Relaxed structures from a DFT study of Cu on Al's site at the superlattice intrinsic stacking fault on (111) in Al3Sc (Pm-3m)

They can include metastable forms and reference structures, such as a clean host or a free molecule. Learned potentials proposed many of the starting structures, and made any amorphous part.

A guest at one site (Al89CuSc30), relaxed in r2SCAN:
120
Lattice="8.6692 -5.0052 0 0 10.0104 0 -2.8897 -1.6684 23.5511" pbc="T T T"
Sc 5.78 -3.332 1.212
Al 1.445 -0.828 1.212
Al 4.336 -0.829 1.211
Al 7.224 -0.828 1.213
Al 0.001 1.673 1.213
Sc 2.89 1.673 1.213
Al 5.78 1.673 1.212
Al 1.446 4.177 1.211
Al 4.335 4.177 1.212
Al 7.226 4.176 1.211
Sc 0.001 6.679 1.213
Al 2.89 6.679 1.212
Al 7.227 -4.167 3.577
Sc 2.89 -1.663 3.573
Al 5.781 -1.661 3.577
Al 1.446 0.84 3.578
Al 4.336 0.839 3.578
Al 7.225 0.839 3.577
Sc 0.001 3.343 3.575
Al 2.891 3.343 3.578
Sc 5.78 3.341 3.574
Al 1.447 5.845 3.578
Al 4.335 5.844 3.576
Al 0.001 8.349 3.578
Al 4.335 -2.496 5.938
Al 7.232 -2.496 5.94
Al 2.891 0.004 5.943
Al 1.445 2.509 5.943
Al 4.339 2.509 5.942
Al 7.224 2.51 5.943
Al 0.003 5.01 5.943
Al 5.783 5.006 5.941
Al 1.45 7.516 5.942
Sc 0.002 0.006 5.958
Sc 5.782 0.005 5.953
Sc 2.892 5.011 5.953
Sc 5.783 -3.329 8.294
Al 1.447 -0.826 8.311
Al 4.331 -0.832 8.299
Al 7.237 -0.831 8.298
Al 0.006 1.677 8.308
Sc 2.893 1.673 8.311
Al 5.784 1.682 8.301
Al 1.442 4.174 8.304
Al 4.346 4.173 8.299
Al 7.227 4.174 8.312
Sc 0.006 6.684 8.311
Al 2.894 6.688 8.296
Al 7.296 -4.206 10.627
Al 5.777 -1.586 10.637
Al 4.408 0.793 10.639
Al 7.154 0.792 10.637
Al 2.896 3.43 10.636
Al 1.523 5.806 10.639
Al 4.268 5.81 10.638
Sc 2.891 -1.662 10.657
Al 1.38 0.773 10.683
Sc 0.006 3.335 10.671
Sc 5.791 3.344 10.672
Al 0.027 8.439 10.682
Sc 2.909 1.692 12.948
Sc -0.008 6.652 12.948
Al 2.871 -3.371 12.979
Sc 5.8 -3.344 12.953
Al -1.308 -0.796 12.975
Cu 1.344 -0.773 12.971
Al 4.358 -0.793 12.979
Al 0.04 1.54 12.976
Al 5.781 1.58 12.98
Al -1.526 4.205 12.979
Al 1.526 4.222 12.979
Al 4.27 4.233 12.978
Al 4.341 -4.158 15.311
Sc 2.891 -1.666 15.313
Al 5.775 -1.674 15.314
Al 0.027 -1.644 15.261
Al -1.45 0.84 15.322
Al 1.442 0.804 15.258
Al 4.322 0.84 15.313
Sc 0 3.333 15.299
Al 2.89 3.329 15.317
Sc 5.785 3.343 15.298
Al -1.434 5.849 15.315
Al 1.436 5.852 15.313
Al 5.784 -4.999 17.669
Al 1.442 -2.499 17.664
Al 4.341 -2.5 17.671
Sc 0.005 0.003 17.653
Al 2.89 0.009 17.663
Sc 5.78 0.006 17.658
Al -1.444 2.505 17.67
Al 1.451 2.499 17.658
Al 4.337 2.508 17.669
Al 0.001 5.009 17.668
Sc 2.89 5.01 17.658
Al -1.435 7.513 17.658
Al 2.891 -3.332 20.032
Sc 5.781 -3.331 20.038
Al -1.443 -0.829 20.031
Al 1.446 -0.828 20.03
Al 4.336 -0.828 20.033
Al 0.002 1.673 20.03
Sc 2.891 1.674 20.033
Al 5.782 1.675 20.03
Al -1.445 4.178 20.033
Al 1.446 4.175 20.031
Al 4.335 4.177 20.033
Sc 0.002 6.68 20.033
Al 4.336 -4.166 22.399
Al 0.002 -1.662 22.396
Sc 2.891 -1.662 22.398
Al 5.781 -1.661 22.397
Al -1.442 0.84 22.397
Al 1.446 0.84 22.397
Al 4.337 0.84 22.396
Sc 0.002 3.343 22.396
Al 2.891 3.342 22.397
Sc 5.781 3.343 22.396
Al -1.443 5.846 22.398
Al 1.447 5.845 22.396

A guest at one site (Al89CuSc30), relaxed in r2SCAN:
120
Lattice="8.6692 -5.0052 0 0 10.0104 0 -2.8897 -1.6684 23.5511" pbc="T T T"
Sc 5.783 -3.334 1.21
Al 1.448 -0.83 1.209
Al 4.339 -0.83 1.208
Al 7.228 -0.831 1.208
Al 0.004 1.671 1.21
Sc 2.894 1.673 1.211
Al 5.784 1.671 1.208
Al 1.449 4.175 1.209
Al 4.339 4.175 1.208
Al 7.229 4.175 1.207
Sc 0.003 6.677 1.212
Al 2.894 6.678 1.21
Al 7.229 -4.168 3.573
Sc 2.892 -1.664 3.571
Al 5.782 -1.662 3.574
Al 1.447 0.838 3.573
Al 4.339 0.837 3.574
Al 7.227 0.838 3.573
Sc 0.003 3.341 3.57
Al 2.892 3.344 3.574
Sc 5.782 3.341 3.571
Al 1.449 5.843 3.575
Al 4.337 5.844 3.573
Al 0.002 8.349 3.574
Al 4.334 -2.495 5.937
Al 7.23 -2.496 5.935
Sc 0.001 0.004 5.949
Al 2.892 0.001 5.939
Sc 5.781 0.005 5.949
Al 1.445 2.509 5.938
Al 4.341 2.51 5.939
Al 7.223 2.51 5.938
Al 0.003 5.008 5.936
Sc 2.893 5.011 5.949
Al 5.782 5.007 5.937
Al 1.45 7.515 5.936
Sc 5.784 -3.329 8.297
Al 1.455 -0.831 8.295
Al 4.331 -0.831 8.299
Al 7.234 -0.831 8.293
Al 0.003 1.682 8.291
Sc 2.894 1.675 8.309
Al 5.782 1.683 8.296
Al 1.442 4.174 8.294
Al 4.345 4.174 8.296
Al 7.218 4.172 8.298
Sc 0.004 6.68 8.298
Al 2.894 6.691 8.296
Al 7.291 -4.209 10.637
Al 5.778 -1.58 10.643
Al 1.364 0.795 10.634
Al 4.417 0.793 10.647
Al 7.152 0.801 10.643
Al 2.889 3.437 10.633
Al 1.517 5.81 10.637
Al 4.266 5.808 10.641
Al -0.002 8.429 10.64
Sc 2.895 -1.656 10.668
Sc 0.001 3.344 10.653
Sc 5.778 3.337 10.668
Sc 2.88 1.679 12.925
Al 2.885 -3.417 12.984
Sc 5.775 -3.321 12.964
Al -1.372 -0.781 12.983
Al 1.375 -0.784 12.989
Al 4.394 -0.756 13.034
Al 0.001 1.594 12.985
Al 5.746 1.585 13.034
Al -1.515 4.217 12.973
Al 1.513 4.216 12.983
Al 4.261 4.217 12.988
Sc -0.012 6.677 12.963
Al 4.343 -4.163 15.322
Al 0 -1.673 15.324
Sc 2.876 -1.69 15.311
Al 5.749 -1.611 15.323
Al 1.519 0.843 15.318
Cu 4.314 0.849 15.319
Al -1.444 0.855 15.322
Sc -0.004 3.342 15.314
Al 2.922 3.277 15.32
Sc 5.794 3.364 15.31
Al -1.507 5.843 15.32
Al 1.43 5.834 15.323
Al 2.927 0.025 17.616
Al 4.336 2.467 17.617
Al 5.785 -5.004 17.675
Al 1.451 -2.5 17.676
Al 4.34 -2.496 17.67
Sc 0.014 0.007 17.657
Sc 5.793 -0.002 17.685
Al -1.444 2.507 17.674
Al 1.443 2.51 17.678
Al 0.001 5.011 17.674
Sc 2.896 4.999 17.657
Al -1.443 7.509 17.67
Al 2.896 -3.341 20.032
Sc 5.785 -3.334 20.038
Al -1.434 -0.829 20.033
Al 1.457 -0.83 20.021
Al 4.339 -0.832 20.029
Al 0.008 1.668 20.033
Sc 2.901 1.669 20.025
Al 5.786 1.672 20.029
Al -1.437 4.173 20.038
Al 1.454 4.173 20.033
Al 4.343 4.167 20.022
Sc 0.006 6.678 20.037
Al 4.339 -4.17 22.395
Al 0.007 -1.662 22.394
Sc 2.896 -1.665 22.393
Al 5.785 -1.664 22.396
Al -1.439 0.837 22.397
Al 1.452 0.837 22.393
Al 4.341 0.838 22.393
Sc 0.006 3.341 22.398
Al 2.897 3.34 22.392
Sc 5.786 3.341 22.394
Al -1.44 5.843 22.398
Al 1.45 5.843 22.397

A guest at one site (Al89CuSc30), relaxed in r2SCAN:
120
Lattice="8.6692 -5.0052 0 0 10.0104 0 -2.8897 -1.6684 23.5511" pbc="T T T"
Sc 5.784 -3.334 1.206
Al 1.449 -0.83 1.208
Al 4.338 -0.833 1.204
Al 7.228 -0.831 1.208
Al 0.006 1.673 1.205
Sc 2.895 1.671 1.207
Al 5.785 1.671 1.208
Al 1.45 4.173 1.203
Al 4.339 4.174 1.204
Al 7.229 4.175 1.207
Sc 0.005 6.677 1.21
Al 2.896 6.676 1.204
Al 7.23 -4.168 3.57
Sc 2.893 -1.665 3.567
Al 5.783 -1.663 3.571
Al 1.448 0.838 3.57
Al 4.34 0.836 3.57
Al 7.227 0.838 3.571
Sc 0.004 3.342 3.568
Al 2.893 3.343 3.569
Sc 5.782 3.341 3.569
Al 1.451 5.843 3.57
Al 4.337 5.843 3.569
Al 0.003 8.349 3.572
Al 4.335 -2.496 5.933
Al 7.229 -2.495 5.933
Sc 0.002 0.006 5.946
Al 2.892 0.003 5.934
Sc 5.782 0.006 5.946
Al 1.444 2.509 5.934
Al 4.34 2.51 5.933
Al 7.224 2.51 5.935
Al 0.002 5.009 5.934
Sc 2.892 5.01 5.946
Al 5.782 5.009 5.934
Al 1.45 7.515 5.932
Sc 5.783 -3.329 8.297
Al 1.454 -0.829 8.29
Al 4.33 -0.831 8.293
Al 7.234 -0.83 8.292
Al 0.004 1.683 8.293
Sc 2.893 1.677 8.296
Al 5.782 1.683 8.29
Al 1.441 4.174 8.296
Al 4.345 4.175 8.291
Al 7.22 4.174 8.293
Sc 0.004 6.682 8.297
Al 2.894 6.689 8.291
Al 7.296 -4.206 10.637
Al 5.778 -1.579 10.636
Al 1.376 0.801 10.641
Al 4.402 0.802 10.639
Al 7.152 0.801 10.637
Al 2.89 3.425 10.64
Al 1.517 5.804 10.637
Al 4.265 5.805 10.638
Al 0.001 8.432 10.637
Sc 2.89 -1.661 10.656
Sc 0.001 3.344 10.667
Sc 5.781 3.345 10.656
Al 2.893 -3.41 12.984
Sc 5.781 -3.332 12.963
Al -1.376 -0.791 12.983
Al 1.374 -0.783 12.995
Al 4.399 -0.786 12.984
Al 0.001 1.581 12.991
Al 5.775 1.595 12.985
Sc 2.883 1.677 12.975
Al -1.529 4.225 12.982
Al 1.525 4.223 12.99
Al 4.26 4.216 12.995
Sc 0 6.677 12.963
Al 4.338 -4.163 15.323
Al -0.002 -1.668 15.326
Sc 2.886 -1.657 15.324
Al 5.78 -1.673 15.329
Al -1.447 0.842 15.331
Al 4.335 0.837 15.322
Sc -0.011 3.346 15.283
Sc 5.77 3.338 15.324
Al -1.437 5.846 15.326
Al 1.44 5.842 15.33
Al 1.451 0.881 15.38
Al 2.855 3.314 15.384
Al 5.782 -4.997 17.677
Al 1.443 -2.501 17.678
Al 4.347 -2.487 17.677
Sc -0.012 -0.02 17.665
Sc 5.782 0.004 17.665
Al 2.86 0.066 17.679
Al -1.376 2.507 17.676
Cu 1.442 2.51 17.671
Al 4.265 2.503 17.678
Al 0.035 4.952 17.674
Sc 2.907 5.034 17.664
Al -1.447 7.497 17.677
Al 2.895 -3.341 20.035
Sc 5.792 -3.33 20.034
Al -1.434 -0.828 20.036
Al 1.446 -0.825 20.03
Al 4.339 -0.828 20.033
Al 0.038 1.692 19.975
Al 5.781 1.67 20.033
Al 1.448 4.135 19.976
Al -1.448 4.179 20.037
Al 4.332 4.175 20.03
Sc 0.006 6.669 20.034
Sc 2.905 1.666 20.061
Al 4.345 -4.165 22.396
Al 0.006 -1.67 22.395
Sc 2.896 -1.665 22.394
Al 5.788 -1.667 22.395
Al -1.431 0.838 22.384
Al 1.449 0.837 22.392
Al 4.345 0.835 22.399
Sc 0.011 3.338 22.384
Al 2.896 3.342 22.39
Sc 5.786 3.341 22.394
Al -1.436 5.842 22.396
Al 1.454 5.835 22.384

A guest at one site (Al89CuSc30), relaxed in r2SCAN:
120
Lattice="8.6692 -5.0052 0 0 10.0104 0 -2.8897 -1.6684 23.5511" pbc="T T T"
Sc 5.784 -3.334 1.207
Al 1.458 -0.83 1.195
Al 4.338 -0.832 1.201
Al 7.233 -0.833 1.21
Al 0.008 1.669 1.206
Sc 2.899 1.669 1.199
Al 5.784 1.672 1.202
Al 1.453 4.173 1.205
Al 4.342 4.167 1.195
Al 7.234 4.177 1.205
Sc 0.005 6.678 1.207
Al 2.895 6.671 1.206
Al 7.231 -4.169 3.57
Sc 2.895 -1.665 3.564
Al 5.784 -1.663 3.57
Al 1.449 0.837 3.564
Al 4.341 0.836 3.566
Al 7.228 0.837 3.569
Sc 0.005 3.34 3.567
Al 2.896 3.342 3.565
Sc 5.784 3.34 3.564
Al 1.451 5.842 3.57
Al 4.338 5.841 3.567
Al 0.006 8.349 3.567
Al 4.337 -2.497 5.93
Al 7.231 -2.497 5.931
Sc 0.004 0.005 5.943
Al 2.894 0.002 5.929
Sc 5.783 0.005 5.945
Al 1.448 2.509 5.93
Al 4.342 2.509 5.929
Al 7.227 2.509 5.93
Al 0.005 5.008 5.931
Sc 2.894 5.01 5.943
Al 5.784 5.008 5.931
Al 1.453 7.514 5.929
Sc 5.785 -3.329 8.294
Al 1.457 -0.832 8.287
Al 4.331 -0.832 8.289
Al 7.237 -0.831 8.288
Al 0.005 1.683 8.287
Sc 2.896 1.675 8.293
Al 5.785 1.683 8.287
Al 1.441 4.173 8.289
Al 4.347 4.174 8.286
Al 7.221 4.173 8.289
Sc 0.005 6.68 8.293
Al 2.895 6.689 8.287
Al 7.298 -4.207 10.633
Al 5.78 -1.579 10.632
Al 1.377 0.8 10.635
Al 4.408 0.799 10.634
Al 7.155 0.8 10.634
Al 2.891 3.425 10.634
Al 1.518 5.805 10.634
Al 4.265 5.805 10.633
Al 0.002 8.429 10.633
Sc 2.892 -1.661 10.654
Sc 0.003 3.343 10.655
Sc 5.782 3.344 10.654
Al 2.889 -3.409 12.988
Sc 5.779 -3.332 12.959
Al -1.375 -0.788 12.982
Al 1.376 -0.788 12.987
Al 4.402 -0.789 12.987
Al 0.001 1.593 12.983
Al 5.778 1.591 12.986
Sc 2.889 1.675 12.964
Al -1.517 4.218 12.983
Al 1.516 4.22 12.985
Al 4.263 4.219 12.983
Sc -0.001 6.679 12.964
Al 4.338 -4.16 15.326
Al -0.002 -1.673 15.333
Sc 2.882 -1.662 15.334
Al 5.774 -1.671 15.329
Al -1.458 0.845 15.324
Al 1.452 0.844 15.33
Al 4.317 0.842 15.34
Sc -0.002 3.342 15.322
Al 2.887 3.339 15.328
Sc 5.776 3.34 15.322
Al -1.444 5.847 15.326
Al 1.433 5.856 15.339
Sc -0.01 0.011 17.645
Al 5.782 -4.998 17.683
Al 1.443 -2.459 17.739
Al 4.346 -2.504 17.677
Al 2.856 -0.013 17.739
Sc 5.772 0.002 17.673
Al -1.446 2.505 17.684
Al 1.449 2.501 17.686
Al 4.328 2.505 17.682
Al -0.002 5.017 17.68
Sc 2.888 5.019 17.673
Al -1.437 7.513 17.686
Al 2.86 -3.275 20.039
Sc 5.782 -3.333 20.042
Al -1.371 -0.827 20.039
Cu 1.446 -0.829 20.038
Al 4.268 -0.832 20.039
Al 0.036 1.609 20.037
Sc 2.907 1.698 20.042
Al 5.783 1.67 20.038
Al -1.452 4.164 20.039
Al 1.449 4.176 20.039
Al 4.343 4.189 20.038
Sc -0.012 6.652 20.042
Al 0.038 -1.645 22.341
Al 1.449 0.799 22.342
Al 4.338 -4.165 22.395
Sc 2.905 -1.671 22.42
Al 5.782 -1.664 22.395
Al -1.448 0.842 22.402
Al 4.335 0.837 22.393
Sc 0.007 3.332 22.391
Al 2.896 3.337 22.398
Sc 5.793 3.344 22.391
Al -1.435 5.844 22.399
Al 1.448 5.848 22.393

A guest at one site (Al89CuSc30), relaxed in r2SCAN:
120
Lattice="8.6692 -5.0052 0 0 10.0104 0 -2.8897 -1.6684 23.5511" pbc="T T T"
Al 7.228 4.134 1.149
Sc 5.785 -3.341 1.204
Al 1.444 -0.832 1.204
Al 4.344 -0.829 1.208
Al 7.227 -0.826 1.204
Al 0.006 1.667 1.208
Sc 2.902 1.674 1.204
Al 5.818 1.692 1.151
Al 1.448 4.176 1.204
Al 4.331 4.179 1.213
Sc 0.016 6.67 1.233
Al 2.892 6.677 1.206
Al 7.235 -4.177 3.557
Sc 2.895 -1.664 3.564
Al 5.785 -1.668 3.568
Al 1.454 0.839 3.567
Al 4.35 0.838 3.557
Al 7.227 0.836 3.563
Sc 0.005 3.34 3.564
Al 2.898 3.341 3.568
Sc 5.79 3.338 3.555
Al 1.457 5.839 3.572
Al 4.342 5.841 3.567
Al 0.005 8.349 3.563
Al 4.338 -2.497 5.93
Al 7.232 -2.499 5.926
Sc 0.006 0.004 5.94
Al 2.897 0.004 5.927
Sc 5.785 0.004 5.939
Al 1.449 2.507 5.929
Al 4.344 2.508 5.924
Al 7.228 2.508 5.926
Al 0.006 5.007 5.93
Sc 2.896 5.009 5.943
Al 5.787 5.006 5.925
Al 1.453 7.513 5.929
Sc 5.787 -3.331 8.29
Al 1.459 -0.832 8.283
Al 4.333 -0.833 8.286
Al 7.238 -0.833 8.283
Al 0.007 1.682 8.284
Sc 2.897 1.675 8.291
Al 5.786 1.682 8.283
Al 1.443 4.172 8.288
Al 4.349 4.173 8.284
Al 7.222 4.172 8.285
Sc 0.007 6.68 8.293
Al 2.897 6.688 8.284
Al 7.299 -4.207 10.63
Al 5.783 -1.581 10.63
Al 1.378 0.799 10.631
Al 4.409 0.798 10.631
Al 7.157 0.798 10.631
Al 2.894 3.424 10.63
Al 1.52 5.803 10.631
Al 4.268 5.804 10.631
Al 0.003 8.43 10.63
Sc 2.894 -1.662 10.651
Sc 0.005 3.343 10.652
Sc 5.784 3.342 10.652
Al 2.891 -3.413 12.982
Sc 5.78 -3.332 12.961
Al -1.374 -0.789 12.981
Al 1.375 -0.789 12.983
Al 4.406 -0.789 12.983
Al 0.001 1.591 12.982
Al 5.781 1.592 12.983
Sc 2.891 1.673 12.959
Al -1.516 4.217 12.982
Al 1.517 4.217 12.981
Al 4.266 4.217 12.983
Sc 0 6.677 12.96
Al 4.342 -4.16 15.327
Al -0.003 -1.674 15.33
Sc 2.887 -1.664 15.324
Al 5.776 -1.672 15.332
Al -1.454 0.842 15.328
Al 1.451 0.844 15.325
Al 4.325 0.843 15.331
Sc -0.003 3.341 15.319
Al 2.887 3.333 15.327
Sc 5.777 3.341 15.325
Al -1.439 5.849 15.329
Al 1.436 5.848 15.327
Al 5.778 -4.992 17.683
Al 1.436 -2.501 17.684
Al 4.332 -2.491 17.694
Sc -0.001 0.005 17.671
Al 2.889 0.007 17.688
Sc 5.774 0.008 17.68
Al -1.452 2.508 17.684
Al 1.441 2.51 17.679
Al 4.333 2.508 17.689
Al -0.004 5.014 17.683
Sc 2.89 5.011 17.671
Al -1.452 7.511 17.694
Al 2.888 -3.329 20.041
Al -1.448 -0.829 20.042
Al 1.448 -0.826 20.046
Al 0.003 1.672 20.043
Sc 2.879 1.681 20.022
Al -1.439 4.173 20.037
Al 1.447 4.175 20.045
Al 4.335 4.173 20.046
Sc 5.778 -3.323 20.051
Al 4.336 -0.788 20.1
Al 5.745 1.652 20.099
Sc -0.008 6.676 20.051
Al 4.338 -4.166 22.402
Al 0.003 -1.663 22.4
Sc 2.878 -1.688 22.399
Al 5.75 -1.604 22.402
Al 1.518 0.842 22.401
Cu 4.336 0.839 22.401
Al -1.435 0.852 22.4
Sc 0.002 3.342 22.399
Al 2.925 3.282 22.4
Sc 5.797 3.367 22.399
Al -1.513 5.841 22.402
Al 1.44 5.831 22.401
